Relaxed crystal structures

ErCd3 (Cmcm), relaxed in r2SCAN:
{"group": "Cmcm", "cell": {"a": 7.085, "b": 10.733, "c": 4.796}, "sites": [["Er", "4c", 0, 0.1338, 0.25], ["Cd", "4c", 0, 0.6763, 0.25], ["Cd", "8g", 0.215, 0.4053, 0.25]]}

Dy4Hg (I4/mmm), relaxed in r2SCAN:
{"group": "I4/mmm", "cell": {"a": 3.629, "c": 22.051}, "sites": [["Dy", "4e", 0, 0, 0.1965], ["Dy", "4e", 0, 0, 0.4134], ["Hg", "2a", 0, 0, 0]]}

Dy4Hg (R-3m), relaxed in r2SCAN:
{"group": "R-3m", "cell": {"a": 5.368, "c": 17.205}, "sites": [["Dy", "6c", 0, 0, 0.1787], ["Dy", "6c", 0, 0, 0.3957], ["Hg", "3a", 0, 0, 0]]}

Pr6Zn5 (Immm), relaxed in r2SCAN:
{"group": "Immm", "cell": {"a": 5.174, "b": 7.431, "c": 15.495}, "sites": [["Pr", "4g", 0, 0.2496, 0], ["Pr", "8l", 0, 0.2478, 0.3367], ["Zn", "2b", 0, 0.5, 0.5], ["Zn", "4i", 0, 0, 0.1695], ["Zn", "4j", 0.5, 0, 0.326]]}

Pr6Zn5 (I4/mmm), relaxed in r2SCAN:
{"group": "I4/mmm", "cell": {"a": 3.715, "c": 42.137}, "sites": [["Zn", "2a", 0, 0, 0], ["Zn", "4e", 0, 0, 0.0876], ["Zn", "4e", 0, 0, 0.1752], ["Pr", "4e", 0, 0, 0.4559], ["Pr", "4e", 0, 0, 0.369], ["Pr", "4e", 0, 0, 0.2825]]}

YZn (Pm-3m), relaxed in MS2:
{"group": "Pm-3m", "cell": {"a": 3.547}, "sites": [["Y", "1a", 0, 0, 0], ["Zn", "1b", 0.5, 0.5, 0.5]]}

TmZn2 (Imma), relaxed in r2SCAN:
{"group": "Imma", "cell": {"a": 4.375, "b": 6.907, "c": 7.481}, "sites": [["Tm", "4e", 0, 0.25, 0.0269], ["Zn", "8h", 0, 0.0403, 0.666]]}
